Relaxed structures: P63/mmc MoTe2(0001) on R-3m RbLuS2(0001)

8 cells of MoTe2(0001) on 6 of RbLuS2(0001), with [11-20] along [1-100]; the film is strained by −3.6% and −3.6% in the plane and +2.9% along its normal. The learned potential PET-MAD placed the film on the substrate, for up to three pairs of terminations. DFT then relaxed up to 6 Å on each side of the interface, with the rest of the substrate held and the rest of the film rigid, and the same atoms of each slab alone.

The interface (18 Lu, 32 Mo, 18 Rb, 36 S and 64 Te atoms), relaxed in r2SCAN+rVV10:
168
Lattice="-5.9229 -3.4196 0 5.9229 -10.2587 0 0 0 64.8" pbc="T T F"
Rb 1.953 -10.271 6.831
Rb -0.021 -6.852 6.831
Rb -1.996 -3.432 6.831
S -0.009 -11.401 8.909
S 3.946 -11.398 8.9
S -1.984 -7.982 8.909
S 1.972 -7.978 8.9
S -3.958 -4.562 8.909
S -0.002 -4.559 8.9
Lu 3.956 -9.115 10.343
Lu 1.981 -5.695 10.343
Lu 0.007 -2.275 10.343
Lu 1.95 -12.549 10.364
Lu -0.024 -9.129 10.364
Lu -1.998 -5.71 10.364
S 1.977 -10.255 11.81
S 5.911 -10.263 11.811
S 0.003 -6.835 11.81
S 3.937 -6.844 11.811
S -1.971 -3.415 11.81
S 1.962 -3.424 11.811
Rb 0 -11.399 14.129
Rb -1.974 -7.979 14.129
Rb 1.974 -7.979 14.129
Rb -3.949 -4.559 14.129
Rb 0 -4.559 14.129
Rb -1.974 -1.14 14.129
S 0 -9.119 16.487
S 3.949 -9.119 16.487
S -1.974 -5.699 16.487
S 1.974 -5.699 16.487
S -3.949 -2.28 16.487
S 0 -2.28 16.487
Lu 1.974 -10.259 17.929
Lu 0 -6.839 17.929
Lu 3.949 -6.839 17.929
Lu -1.974 -3.42 17.929
Lu 1.974 -3.42 17.929
Lu 0 0 17.929
S 0 -11.399 19.371
S -1.974 -7.979 19.371
S 1.974 -7.979 19.371
S -3.949 -4.559 19.371
S 0 -4.559 19.371
S -1.974 -1.14 19.371
Rb 0 -9.119 21.73
Rb 3.949 -9.119 21.73
Rb -1.974 -5.699 21.73
Rb 1.974 -5.699 21.73
Rb -3.949 -2.28 21.73
Rb 0 -2.28 21.73
S -1.969 -10.253 24.068
S 1.968 -10.261 24.067
S -3.945 -6.838 24.069
S -0.011 -6.845 24.076
S -5.916 -3.414 24.061
S -1.983 -3.424 24.068
Lu -0.01 -11.407 25.529
Lu -1.997 -7.994 25.535
Lu 1.989 -7.969 25.515
Lu -3.97 -4.565 25.529
Lu 0.013 -4.55 25.515
Lu -1.957 -1.131 25.508
S 0.005 -9.127 26.94
S 3.96 -9.114 26.925
S -1.988 -5.694 26.929
S -3.944 -2.276 26.939
S -0.001 -2.276 26.938
S 1.967 -5.702 26.951
Rb -0.079 -6.862 29.038
Rb 2.046 -10.24 29.06
Rb -1.968 -3.419 29.067
Te 0.763 -10.236 32.548
Te -2.182 -8.53 32.513
Te 3.737 -8.526 32.513
Te -2.182 -5.121 32.53
Te -5.147 -3.398 32.499
Te 0.778 -3.402 32.506
Te -2.186 -1.683 32.529
Te 0.79 -6.822 32.567
Mo -0.218 -11.965 34.361
Mo 2.753 -10.227 34.364
Mo -0.229 -8.53 34.378
Mo -3.178 -6.833 34.36
Mo 2.776 -6.817 34.373
Mo -0.207 -5.095 34.367
Mo -3.183 -3.402 34.353
Mo -0.197 -1.688 34.351
Te 0.774 -10.247 36.209
Te -2.189 -8.523 36.23
Te 3.742 -8.533 36.222
Te 0.782 -6.815 36.21
Te -2.19 -5.11 36.203
Te -5.145 -3.404 36.209
Te 0.776 -3.392 36.213
Te -2.181 -1.693 36.196
Te -0.207 -11.956 39.757
Te 2.755 -10.246 39.757
Te -0.207 -8.536 39.757
Te -3.168 -6.827 39.757
Te 2.755 -6.827 39.757
Te -0.207 -5.117 39.757
Te -3.168 -3.407 39.757
Te -0.207 -1.697 39.757
Mo 0.779 -10.247 41.599
Mo -2.183 -8.537 41.599
Mo 3.74 -8.537 41.599
Mo 0.779 -6.827 41.599
Mo -2.183 -5.117 41.599
Mo -5.144 -3.407 41.599
Mo 0.779 -3.408 41.599
Mo -2.183 -1.698 41.599
Te -0.208 -11.955 43.444
Te 2.754 -10.246 43.444
Te -0.208 -8.536 43.444
Te -3.169 -6.826 43.444
Te 2.754 -6.826 43.444
Te -0.208 -5.116 43.444
Te -3.169 -3.406 43.444
Te -0.207 -1.697 43.444
Te 0.782 -10.242 47.086
Te -2.18 -8.532 47.086
Te 3.743 -8.532 47.086
Te 0.782 -6.823 47.086
Te -2.18 -5.113 47.086
Te -5.141 -3.403 47.086
Te 0.782 -3.403 47.086
Te -2.18 -1.693 47.086
Mo -0.204 -11.951 48.929
Mo 2.757 -10.242 48.929
Mo -0.204 -8.532 48.929
Mo -3.166 -6.822 48.929
Mo 2.757 -6.822 48.929
Mo -0.204 -5.112 48.929
Mo -3.166 -3.402 48.929
Mo -0.204 -1.693 48.929
Te 0.783 -10.243 50.773
Te -2.178 -8.533 50.773
Te 3.745 -8.533 50.773
Te 0.783 -6.823 50.773
Te -2.178 -5.113 50.773
Te -5.14 -3.404 50.773
Te 0.783 -3.404 50.773
Te -2.178 -1.694 50.773
Te -0.2 -11.96 54.322
Te 2.761 -10.25 54.322
Te -0.2 -8.54 54.322
Te -3.161 -6.83 54.322
Te 2.761 -6.83 54.322
Te -0.2 -5.121 54.322
Te -3.161 -3.411 54.322
Te -0.2 -1.701 54.322
Mo 0.785 -10.249 56.165
Mo -2.177 -8.54 56.165
Mo 3.746 -8.54 56.165
Mo 0.784 -6.83 56.165
Mo -2.177 -5.12 56.165
Mo -5.138 -3.41 56.165
Mo 0.784 -3.41 56.165
Mo -2.177 -1.7 56.165
Te -0.2 -11.959 58.002
Te 2.762 -10.249 58.002
Te -0.2 -8.539 58.002
Te -3.161 -6.83 58.002
Te 2.762 -6.83 58.002
Te -0.2 -5.12 58.002
Te -3.161 -3.41 58.002
Te -0.2 -1.7 58.002

The strained slab of P63/mmc MoTe2(0001) alone (32 Mo and 64 Te atoms), relaxed in r2SCAN+rVV10:
96
Lattice="-5.9229 -3.4196 0 5.9229 -10.2587 0 0 0 40.32" pbc="T T F"
Te 0.776 -10.238 7.425
Te -2.185 -8.528 7.425
Te 3.737 -8.528 7.426
Te 0.776 -6.819 7.426
Te -2.186 -5.109 7.426
Te -5.147 -3.399 7.425
Te 0.776 -3.399 7.424
Te -2.186 -1.69 7.425
Mo -0.212 -11.946 9.263
Mo 2.748 -10.237 9.263
Mo -0.213 -8.528 9.264
Mo -3.175 -6.818 9.263
Mo 2.75 -6.817 9.263
Mo -0.211 -5.107 9.264
Mo -3.174 -3.397 9.263
Mo -0.212 -1.688 9.263
Te 0.775 -10.238 11.107
Te -2.188 -8.528 11.107
Te 3.735 -8.528 11.105
Te 0.775 -6.819 11.106
Te -2.188 -5.109 11.105
Te -5.148 -3.399 11.106
Te 0.775 -3.398 11.107
Te -2.188 -1.689 11.106
Te -0.212 -11.951 14.65
Te 2.75 -10.241 14.65
Te -0.212 -8.532 14.65
Te -3.173 -6.822 14.65
Te 2.75 -6.822 14.65
Te -0.212 -5.112 14.65
Te -3.173 -3.402 14.65
Te -0.212 -1.693 14.65
Mo 0.774 -10.242 16.493
Mo -2.188 -8.532 16.493
Mo 3.735 -8.532 16.493
Mo 0.774 -6.822 16.493
Mo -2.188 -5.113 16.493
Mo -5.149 -3.403 16.493
Mo 0.774 -3.403 16.493
Mo -2.188 -1.693 16.493
Te -0.212 -11.951 18.337
Te 2.749 -10.241 18.337
Te -0.212 -8.531 18.337
Te -3.174 -6.821 18.337
Te 2.749 -6.821 18.337
Te -0.212 -5.112 18.337
Te -3.174 -3.402 18.337
Te -0.212 -1.692 18.337
Te 0.777 -10.237 21.98
Te -2.185 -8.528 21.98
Te 3.738 -8.528 21.98
Te 0.777 -6.818 21.98
Te -2.185 -5.108 21.98
Te -5.146 -3.398 21.98
Te 0.777 -3.398 21.98
Te -2.185 -1.688 21.98
Mo -0.209 -11.947 23.823
Mo 2.752 -10.237 23.823
Mo -0.209 -8.527 23.823
Mo -3.171 -6.817 23.823
Mo 2.752 -6.817 23.823
Mo -0.209 -5.108 23.823
Mo -3.17 -3.398 23.823
Mo -0.209 -1.688 23.823
Te 0.778 -10.238 25.667
Te -2.183 -8.528 25.667
Te 3.74 -8.528 25.667
Te 0.778 -6.819 25.667
Te -2.183 -5.109 25.667
Te -5.145 -3.399 25.667
Te 0.778 -3.399 25.667
Te -2.183 -1.689 25.667
Te -0.205 -11.955 29.216
Te 2.756 -10.245 29.216
Te -0.205 -8.535 29.216
Te -3.166 -6.826 29.216
Te 2.756 -6.826 29.216
Te -0.205 -5.116 29.216
Te -3.166 -3.406 29.216
Te -0.205 -1.696 29.216
Mo 0.78 -10.245 31.059
Mo -2.182 -8.535 31.059
Mo 3.741 -8.535 31.059
Mo 0.78 -6.825 31.059
Mo -2.182 -5.115 31.059
Mo -5.143 -3.405 31.059
Mo 0.78 -3.405 31.059
Mo -2.182 -1.696 31.059
Te -0.205 -11.954 32.896
Te 2.757 -10.244 32.896
Te -0.205 -8.535 32.896
Te -3.166 -6.825 32.896
Te 2.757 -6.825 32.896
Te -0.205 -5.115 32.896
Te -3.166 -3.405 32.896
Te -0.205 -1.696 32.896
